Relaxed surfaces of C7Zr10Ga4Sc2Br (P63/mmc)

Miller indices refer to the conventional cell with roughly a = 3.4 Å, c = 80.4 Å. A slab's termination, or an adsorbate's site, needn't be the most stable one. Unless it was free, the lattice is the bulk crystal's, which may come from another functional.

A (0001) slab (4 Br, 28 C, 16 Ga, 8 Sc and 40 Zr atoms), relaxed in r2SCAN:
96
Lattice="3.3557 0 0 0 5.8122 0 0 0 95.3764" pbc="T T F"
Br 1.678 1.052 7.62
Sc 0 0.046 9.644
Sc 1.678 2.852 9.702
C 1.678 4.836 10.71
C 0 1.935 10.77
Zr 1.678 0.958 12.193
Zr 0 3.878 12.167
C 1.678 2.902 13.573
C 0 5.806 13.573
Zr 0 1.933 14.775
Zr 1.678 4.835 14.768
Ga 1.678 0.958 17.037
Ga 0 3.882 17.037
Zr 0 1.936 19.288
Zr 1.678 4.841 19.291
C 1.678 2.904 20.553
C 0 5.811 20.554
Zr 1.678 0.968 21.812
Zr 0 3.874 21.813
Ga 0 1.936 24.075
Ga 1.678 4.841 24.075
Zr 1.678 0.968 26.338
Zr 0 3.874 26.338
C 1.678 2.904 27.598
C 0 5.811 27.597
Zr 0 1.935 28.857
Zr 1.678 4.841 28.857
Ga 1.678 0.967 31.12
Ga 0 3.873 31.12
Zr 0 1.935 33.383
Zr 1.678 4.841 33.383
C 1.678 2.904 34.641
C 0 5.81 34.641
Zr 1.678 0.968 35.906
Zr 0 3.874 35.906
Ga 0 1.936 38.159
Ga 1.678 4.842 38.159
Zr 1.678 0.97 40.426
Zr 0 3.876 40.426
C 0 0 41.62
C 1.678 2.907 41.62
Zr 0 1.938 43.02
Zr 1.678 4.844 43.02
C 1.678 0.97 44.451
C 0 3.876 44.451
Sc 0 0.001 45.516
Sc 1.678 2.907 45.516
Br 0 1.939 47.688
Br 1.678 4.845 47.688
Sc 0 0.001 49.86
Sc 1.678 2.907 49.86
C 1.678 0.97 50.926
C 0 3.876 50.926
Zr 0 1.938 52.357
Zr 1.678 4.844 52.357
C 0 0 53.756
C 1.678 2.907 53.756
Zr 1.678 0.97 54.951
Zr 0 3.876 54.951
Ga 0 1.936 57.218
Ga 1.678 4.842 57.218
Zr 1.678 0.968 59.47
Zr 0 3.874 59.47
C 1.678 2.904 60.735
C 0 5.81 60.735
Zr 0 1.935 61.994
Zr 1.678 4.841 61.994
Ga 1.678 0.967 64.257
Ga 0 3.873 64.257
Zr 0 1.935 66.519
Zr 1.678 4.841 66.519
C 1.678 2.904 67.779
C 0 5.81 67.779
Zr 1.678 0.968 69.039
Zr 0 3.874 69.039
Ga 0 1.935 71.301
Ga 1.678 4.842 71.301
Zr 1.678 0.968 73.564
Zr 0 3.874 73.564
C 1.678 2.905 74.822
C 0 5.81 74.823
Zr 0 1.935 76.086
Zr 1.678 4.842 76.088
Ga 1.678 0.976 78.339
Ga 0 3.864 78.34
Zr 0 1.929 80.608
Zr 1.678 4.839 80.601
C 1.678 2.9 81.804
C 0 5.808 81.803
Zr 1.678 0.971 83.209
Zr 0 3.864 83.183
C 1.678 4.841 84.607
C 0 1.929 84.667
Sc 1.678 2.952 85.732
Sc 0 5.758 85.674
Br 0 3.958 87.756

A (10-10) slab (8 Br, 56 C, 32 Ga, 16 Sc and 80 Zr atoms), relaxed in r2SCAN with the first 128 atoms held:
192
Lattice="3.3557 0 0 0 80.3764 0 0 0 31.4679" pbc="T T F"
Zr 1.678 1.259 12.344
Zr 1.678 5.787 12.344
Ga 1.678 10.564 12.344
Zr 1.678 15.424 12.344
Zr 1.678 24.764 12.344
Ga 1.678 29.624 12.344
Zr 1.678 34.401 12.344
Zr 1.678 38.929 12.344
Ga 1.678 43.711 12.344
Zr 1.678 48.497 12.344
Zr 1.678 53.021 12.344
C 1.678 57.045 12.344
C 1.678 63.519 12.344
Zr 1.678 67.544 12.344
Zr 1.678 72.067 12.344
Ga 1.678 76.854 12.344
Ga 0 3.523 13.312
Zr 0 8.309 13.312
Zr 0 12.832 13.312
C 0 16.857 13.312
C 0 23.331 13.312
Zr 0 27.356 13.312
Zr 0 31.879 13.312
Ga 0 36.666 13.312
Zr 0 41.448 13.312
Zr 0 45.975 13.312
Ga 0 50.752 13.312
Zr 0 55.613 13.312
Br 0 60.282 13.312
Zr 0 64.952 13.312
Ga 0 69.812 13.312
Zr 0 74.59 13.312
Zr 0 79.117 13.312
C 1.678 0 14.281
C 1.678 7.046 14.281
C 1.678 14.026 14.281
Sc 1.678 17.922 14.281
Sc 1.678 22.267 14.281
C 1.678 26.162 14.281
C 1.678 33.142 14.281
C 1.678 40.188 14.281
C 1.678 47.234 14.281
C 1.678 54.214 14.281
Sc 1.678 58.11 14.281
Sc 1.678 62.455 14.281
C 1.678 66.351 14.281
C 1.678 73.33 14.281
Zr 0 1.259 15.25
Zr 0 5.787 15.25
Ga 0 10.564 15.25
Zr 0 15.424 15.25
Br 0 20.094 15.25
Zr 0 24.764 15.25
Ga 0 29.624 15.25
Zr 0 34.401 15.25
Zr 0 38.929 15.25
Ga 0 43.711 15.25
Zr 0 48.497 15.25
Zr 0 53.021 15.25
C 0 57.045 15.25
C 0 63.519 15.25
Zr 0 67.544 15.25
Zr 0 72.067 15.25
Ga 0 76.854 15.25
Ga 1.678 3.523 16.218
Zr 1.678 8.309 16.218
Zr 1.678 12.832 16.218
C 1.678 16.857 16.218
C 1.678 23.331 16.218
Zr 1.678 27.356 16.218
Zr 1.678 31.879 16.218
Ga 1.678 36.666 16.218
Zr 1.678 41.448 16.218
Zr 1.678 45.975 16.218
Ga 1.678 50.752 16.218
Zr 1.678 55.613 16.218
Br 1.678 60.282 16.218
Zr 1.678 64.952 16.218
Ga 1.678 69.812 16.218
Zr 1.678 74.59 16.218
Zr 1.678 79.117 16.218
C 0 0 17.187
C 0 7.046 17.187
C 0 14.026 17.187
Sc 0 17.922 17.187
Sc 0 22.267 17.187
C 0 26.162 17.187
C 0 33.142 17.187
C 0 40.188 17.187
C 0 47.234 17.187
C 0 54.214 17.187
Sc 0 58.11 17.187
Sc 0 62.455 17.187
C 0 66.351 17.187
C 0 73.33 17.187
Zr 1.678 1.259 18.156
Zr 1.678 5.787 18.156
Ga 1.678 10.564 18.156
Zr 1.678 15.424 18.156
Br 1.678 20.094 18.156
Zr 1.678 24.764 18.156
Ga 1.678 29.624 18.156
Zr 1.678 34.401 18.156
Zr 1.678 38.929 18.156
Ga 1.678 43.711 18.156
Zr 1.678 48.497 18.156
Zr 1.678 53.021 18.156
C 1.678 57.045 18.156
C 1.678 63.519 18.156
Zr 1.678 67.544 18.156
Zr 1.678 72.067 18.156
Ga 1.678 76.854 18.156
Ga 0 3.523 19.124
Zr 0 8.309 19.124
Zr 0 12.832 19.124
C 0 16.857 19.124
C 0 23.331 19.124
Zr 0 27.356 19.124
Zr 0 31.879 19.124
Ga 0 36.666 19.124
Zr 0 41.448 19.124
Zr 0 45.975 19.124
Ga 0 50.752 19.124
Zr 0 55.613 19.124
Zr 0 64.952 19.124
Ga 0 69.812 19.124
Zr 0 74.59 19.124
Zr 0 79.117 19.124
Br 0 60.282 7.12
Sc 1.678 58.118 8.501
Sc 1.678 62.446 8.501
C 0 57.103 9.393
C 0 63.461 9.393
Ga 0 10.56 10.185
Ga 0 29.628 10.185
Ga 0 43.711 10.187
Ga 0 76.853 10.187
Br 1.678 60.282 10.284
Zr 1.678 8.277 10.517
Zr 1.678 12.856 10.509
Zr 1.678 27.332 10.509
Zr 1.678 31.911 10.517
Zr 1.678 41.426 10.517
Zr 1.678 45.998 10.518
Zr 1.678 55.656 10.544
Zr 1.678 64.909 10.544
Zr 1.678 74.567 10.518
Zr 1.678 79.139 10.517
C 0 0.044 11.343
C 0 6.999 11.342
C 0 14.083 11.332
C 0 26.106 11.332
C 0 33.189 11.342
C 0 40.144 11.343
C 0 47.278 11.344
C 0 73.287 11.344
C 0 54.245 11.371
Sc 0 58.133 11.388
Sc 0 62.432 11.388
C 0 66.319 11.371
C 1.678 7.09 20.124
C 1.678 14.057 20.097
Sc 1.678 17.945 20.08
Sc 1.678 22.244 20.08
C 1.678 26.131 20.097
C 1.678 33.099 20.124
C 1.678 40.233 20.125
C 1.678 47.187 20.125
C 1.678 54.271 20.136
C 1.678 66.294 20.136
C 1.678 73.377 20.125
C 1.678 80.332 20.125
Zr 0 5.81 20.95
Zr 0 15.468 20.924
Zr 0 24.721 20.924
Zr 0 34.379 20.95
Zr 0 1.238 20.95
Zr 0 38.951 20.95
Zr 0 48.465 20.951
Zr 0 53.045 20.959
Zr 0 67.52 20.959
Zr 0 72.099 20.951
Br 0 20.094 21.184
Ga 1.678 3.523 21.281
Ga 1.678 36.665 21.281
Ga 1.678 50.748 21.283
Ga 1.678 69.817 21.283
C 1.678 16.915 22.075
C 1.678 23.273 22.075
Sc 0 17.93 22.966
Sc 0 22.258 22.966
Br 1.678 20.094 24.348

A (10-11) slab (8 Br, 56 C, 32 Ga, 16 Sc and 80 Zr atoms), relaxed in r2SCAN with the first 105 atoms held:
192
Lattice="3.3557 0 0 1.6778 80.4289 0 0 0 30.0051" pbc="T T F"
C 3.356 73.072 11.844
Zr 1.678 48.221 11.915
C 3.356 23.036 11.973
Zr 3.356 27.058 12.119
Zr 1.678 52.741 12.078
C 3.356 80.114 12.098
C 1.678 56.763 12.223
Zr 3.356 31.578 12.282
C 1.678 6.727 12.353
Ga 3.356 36.362 12.455
C 1.678 63.233 12.457
C 1.678 13.702 12.605
Zr 3.356 41.14 12.628
Zr 1.678 67.255 12.603
Sc 1.678 17.595 12.746
Zr 3.356 45.665 12.791
Zr 1.678 71.775 12.766
Sc 1.678 21.937 12.903
Ga 1.678 76.559 12.939
C 1.678 25.83 13.044
Ga 3.356 50.439 12.964
Zr 3.356 0.909 13.112
Zr 3.356 55.296 13.14
Zr 3.356 5.433 13.275
C 1.678 32.805 13.296
Br 3.356 59.963 13.308
Ga 3.356 10.207 13.448
Zr 3.356 64.63 13.477
Zr 3.356 15.064 13.624
C 1.678 39.847 13.55
Ga 3.356 69.487 13.653
Br 3.356 19.731 13.792
C 1.678 46.889 13.805
Zr 3.356 74.261 13.825
Zr 3.356 24.398 13.961
Zr 3.356 78.785 13.989
Ga 3.356 29.255 14.137
C 1.678 53.864 14.057
Ga 1.678 3.135 14.162
Sc 1.678 57.757 14.198
Zr 1.678 7.919 14.335
Zr 3.356 34.029 14.309
Sc 1.678 62.099 14.355
Zr 1.678 12.439 14.498
Zr 3.356 38.553 14.473
C 1.678 65.992 14.496
C 1.678 16.461 14.644
Ga 3.356 43.332 14.646
C 1.678 72.967 14.748
Zr 3.356 48.116 14.819
C 1.678 22.931 14.877
Zr 1.678 26.953 15.023
Zr 3.356 52.636 14.982
C 1.678 80.009 15.003
C 3.356 56.658 15.128
Zr 1.678 31.473 15.186
C 3.356 6.622 15.257
Ga 1.678 36.257 15.359
C 3.356 63.128 15.362
C 3.356 13.597 15.509
Zr 1.678 41.035 15.532
Zr 3.356 67.15 15.507
Sc 3.356 17.49 15.65
Zr 1.678 45.56 15.696
Zr 3.356 71.67 15.67
Sc 3.356 21.832 15.807
Ga 3.356 76.454 15.843
C 3.356 25.725 15.948
Ga 1.678 50.334 15.868
Zr 1.678 0.804 16.016
Zr 1.678 55.191 16.044
Zr 1.678 5.328 16.18
C 3.356 32.7 16.2
Br 1.678 59.858 16.213
Ga 1.678 10.102 16.352
Zr 1.678 64.525 16.381
Zr 1.678 14.959 16.528
C 3.356 39.742 16.455
Ga 1.678 69.382 16.557
Br 1.678 19.626 16.697
C 3.356 46.784 16.709
Zr 1.678 74.156 16.73
Zr 1.678 24.293 16.865
Zr 1.678 78.68 16.893
Ga 1.678 29.15 17.041
C 3.356 53.759 16.961
Ga 3.356 3.03 17.066
Sc 3.356 57.652 17.102
Zr 3.356 7.814 17.239
Zr 1.678 33.924 17.214
Sc 3.356 61.994 17.259
Zr 3.356 12.334 17.402
Zr 1.678 38.448 17.377
C 3.356 65.887 17.4
C 3.356 16.356 17.548
Ga 1.678 43.227 17.55
Zr 1.678 48.011 17.723
C 3.356 72.862 17.652
C 3.356 22.826 17.782
Zr 3.356 26.848 17.927
Zr 1.678 52.531 17.886
C 3.356 79.904 17.907
C 1.678 56.553 18.032
Zr 3.356 31.368 18.091
C 1.678 6.517 18.161
Br 3.356 60.186 7.12
Sc 1.678 57.975 8.423
Zr 3.356 78.918 8.505
Sc 1.678 62.298 8.58
Zr 1.678 8.093 8.704
Ga 3.356 10.366 8.727
Zr 1.678 12.667 8.869
C 1.678 80.176 9.157
C 3.356 56.926 9.276
C 3.356 6.761 9.438
Zr 1.678 27.107 9.392
Ga 3.356 29.415 9.446
C 3.356 63.283 9.506
Zr 1.678 31.693 9.557
C 3.356 13.856 9.697
Zr 1.678 41.225 9.915
Ga 3.356 43.488 10.04
C 3.356 25.855 10.123
Zr 1.678 45.753 10.072
Zr 1.678 0.97 10.241
Br 1.678 60.072 10.286
Ga 3.356 76.584 10.319
Zr 1.678 5.526 10.417
C 3.356 32.974 10.369
Zr 1.678 55.44 10.376
C 3.356 39.882 10.621
Zr 1.678 64.686 10.711
Ga 1.678 10.298 10.802
Zr 1.678 15.15 10.857
C 3.356 47.049 10.867
Zr 1.678 74.352 11.033
C 3.356 54.001 11.149
Zr 1.678 78.856 11.146
Zr 1.678 24.48 11.186
Ga 3.356 3.216 11.334
Sc 3.356 57.884 11.304
Zr 3.356 8.036 11.448
Zr 1.678 34.144 11.438
Ga 1.678 29.34 11.521
Sc 3.356 62.18 11.46
Zr 3.356 12.502 11.601
Zr 1.678 38.643 11.601
C 3.356 66.065 11.586
C 3.356 16.503 11.765
Ga 1.678 43.423 12.109
Ga 3.356 36.166 17.894
C 1.678 63.085 18.24
C 1.678 13.524 18.42
Zr 3.356 40.945 18.405
Zr 1.678 67.086 18.403
Sc 1.678 17.408 18.545
Ga 3.356 50.249 18.485
Ga 1.678 76.303 18.501
Zr 3.356 45.445 18.567
Zr 1.678 71.552 18.564
Sc 1.678 21.704 18.701
Zr 3.356 0.664 18.816
Zr 3.356 55.109 18.819
C 1.678 25.588 18.856
Zr 3.356 5.239 18.967
C 1.678 32.54 19.138
Zr 3.356 64.439 19.148
Ga 3.356 69.287 19.208
Ga 1.678 2.943 19.269
Zr 3.356 14.902 19.294
C 1.678 39.706 19.384
Zr 3.356 24.149 19.629
C 1.678 46.615 19.637
Zr 3.356 74.054 19.596
Br 3.356 19.517 19.72
Zr 3.356 33.835 19.933
C 1.678 53.734 19.882
Ga 1.678 36.1 19.963
Zr 3.356 38.362 20.09
C 1.678 65.733 20.306
Zr 3.356 47.896 20.449
C 1.678 16.306 20.499
Ga 1.678 50.174 20.561
Zr 3.356 52.482 20.614
C 1.678 72.825 20.565
C 1.678 22.663 20.729
Zr 3.356 66.919 21.137
Ga 1.678 69.219 21.282
Zr 3.356 71.488 21.304
Sc 3.356 17.29 21.425
Sc 3.356 21.614 21.582
Br 1.678 19.402 22.884

A (10-13) slab (8 Br, 56 C, 32 Ga, 16 Sc and 80 Zr atoms), relaxed in r2SCAN with the first 125 atoms held:
192
Lattice="3.3557 0 0 1.6778 80.8478 0 0 0 31.0196" pbc="T T F"
Zr 3.356 40.997 11.793
Ga 3.356 76.615 11.759
C 3.356 6.378 11.936
Zr 3.356 24.202 11.92
C 1.678 32.635 11.861
C 1.678 16.236 12.031
Zr 1.678 52.607 12.078
Sc 3.356 62.091 12.133
Zr 1.678 0.521 12.275
Zr 3.356 45.498 12.282
Ga 3.356 29.034 12.445
C 1.678 56.608 12.512
Zr 1.678 74.259 12.478
C 1.678 39.64 12.621
C 3.356 65.964 12.553
C 3.356 13.317 12.689
C 1.678 22.673 12.729
Zr 1.678 5.022 12.763
Ga 3.356 50.247 12.797
Zr 3.356 33.783 12.96
Zr 1.678 78.76 12.966
Sc 3.356 17.19 13.109
Zr 1.678 26.674 13.163
C 1.678 63.045 13.211
Ga 1.678 9.771 13.278
Zr 3.356 55.079 13.321
C 3.356 72.902 13.305
Zr 3.356 38.284 13.448
C 1.678 46.646 13.381
Ga 3.356 2.666 13.482
Sc 3.356 21.51 13.577
Zr 1.678 67.046 13.644
Zr 1.678 31.171 13.651
Zr 1.678 14.603 13.802
Br 3.356 59.722 13.824
Zr 3.356 7.425 13.998
C 3.356 25.383 13.997
Ga 3.356 43.038 13.964
C 1.678 53.585 14.133
Zr 1.678 71.543 14.132
C 3.356 79.908 14.065
Ga 1.678 35.929 14.167
Br 1.678 19.246 14.306
Zr 3.356 64.364 14.328
Zr 3.356 11.922 14.486
Zr 3.356 47.797 14.48
Sc 1.678 57.458 14.553
Ga 1.678 76.301 14.648
C 3.356 32.322 14.75
Zr 1.678 40.684 14.683
C 1.678 6.065 14.825
Zr 1.678 23.888 14.81
C 3.356 15.923 14.92
Ga 3.356 69.196 14.852
Zr 3.356 52.294 14.967
Sc 1.678 61.777 15.022
Zr 3.356 0.207 15.164
Zr 1.678 45.185 15.171
Ga 1.678 28.72 15.334
C 3.356 56.295 15.401
C 1.678 65.65 15.442
Zr 3.356 73.946 15.367
C 3.356 39.327 15.51
C 1.678 13.004 15.578
C 3.356 22.36 15.618
Zr 3.356 4.708 15.652
Ga 1.678 49.934 15.686
Zr 1.678 33.47 15.849
Zr 3.356 78.447 15.856
Sc 1.678 16.877 15.998
Zr 3.356 26.361 16.052
C 3.356 62.731 16.1
Ga 3.356 9.458 16.167
Zr 1.678 54.766 16.21
C 1.678 72.589 16.195
Zr 1.678 37.971 16.337
C 3.356 46.332 16.27
Ga 1.678 2.353 16.371
Sc 1.678 21.197 16.466
Zr 3.356 30.857 16.54
Zr 3.356 66.732 16.534
Zr 3.356 14.29 16.692
Br 1.678 59.408 16.714
Zr 1.678 7.112 16.887
C 1.678 25.07 16.886
Ga 1.678 42.725 16.853
C 3.356 53.271 17.022
Zr 3.356 71.229 17.021
C 1.678 79.594 16.954
Ga 3.356 35.616 17.056
Br 3.356 18.932 17.195
Zr 1.678 64.051 17.217
Zr 1.678 11.608 17.375
Zr 1.678 47.483 17.369
Sc 3.356 57.144 17.442
Ga 3.356 75.988 17.538
C 1.678 32.008 17.639
Zr 3.356 40.37 17.572
C 3.356 5.752 17.714
Zr 3.356 23.575 17.699
Ga 1.678 68.883 17.741
C 1.678 15.61 17.809
Zr 1.678 51.98 17.857
Sc 3.356 61.464 17.911
Zr 3.356 44.871 18.06
Zr 3.356 80.742 18.053
Ga 3.356 28.407 18.223
C 1.678 55.981 18.291
C 3.356 65.337 18.331
Zr 1.678 73.632 18.256
C 1.678 39.014 18.399
Zr 1.678 4.395 18.541
C 3.356 12.691 18.467
C 1.678 22.046 18.507
Ga 3.356 49.621 18.575
Zr 3.356 33.156 18.738
Zr 1.678 78.133 18.745
Sc 3.356 16.564 18.887
Zr 1.678 26.047 18.941
C 1.678 62.418 18.989
Zr 3.356 54.453 19.099
C 3.356 72.276 19.084
Zr 3.356 37.657 19.226
C 1.678 46.019 19.159
Ga 3.356 2.04 19.26
Br 3.356 60.406 7.671
Zr 3.356 8.02 8.393
Ga 1.678 10.285 8.578
Sc 1.678 58.1 8.815
Zr 3.356 12.572 8.889
C 1.678 6.634 9.033
Sc 1.678 62.412 9.275
C 3.356 56.99 9.587
Zr 1.678 45.768 9.669
C 1.678 13.698 9.803
Zr 3.356 5.337 9.914
Ga 1.678 29.26 10.279
C 3.356 63.333 10.267
Zr 3.356 79.059 10.299
Zr 3.356 26.948 10.372
C 3.356 46.967 10.425
Ga 3.356 10.062 10.642
Zr 1.678 55.424 10.574
Ga 1.678 2.994 10.836
Br 1.678 60.063 10.818
Zr 3.356 31.484 10.88
Zr 3.356 14.91 11.047
Zr 1.678 7.753 11.125
C 1.678 25.642 11.061
C 1.678 80.164 11.116
C 3.356 53.93 11.243
Ga 1.678 43.281 11.292
Zr 1.678 12.205 11.599
Zr 1.678 48.091 11.615
Zr 1.678 64.635 11.574
Sc 3.356 57.795 11.682
Sc 3.356 20.859 19.338
Zr 1.678 14.019 19.446
Zr 1.678 30.541 19.4
Zr 1.678 66.449 19.42
Ga 3.356 42.384 19.493
Ga 1.678 35.339 19.6
C 3.356 24.723 19.777
Zr 1.678 70.901 19.894
C 3.356 79.338 19.903
C 1.678 53.01 19.96
Zr 3.356 63.744 19.972
Zr 3.356 47.14 20.148
Br 1.678 18.592 20.202
Ga 1.678 75.661 20.184
Zr 1.678 23.23 20.446
Zr 1.678 40.065 20.429
Ga 3.356 68.592 20.377
C 3.356 31.635 20.544
Zr 3.356 51.707 20.647
Ga 1.678 49.386 20.741
Zr 1.678 80.443 20.72
C 3.356 15.322 20.752
Zr 3.356 73.318 21.105
C 1.678 64.956 21.217
C 3.356 38.771 21.311
C 3.356 21.663 21.433
Zr 1.678 32.858 21.443
Sc 1.678 16.243 21.745
Ga 3.356 35.122 21.663
Zr 1.678 37.374 21.932
C 1.678 72.02 21.986
Zr 3.356 66.082 22.131
Sc 1.678 20.555 22.206
Ga 1.678 68.369 22.441
Zr 3.356 70.635 22.627
Br 3.356 18.248 23.348
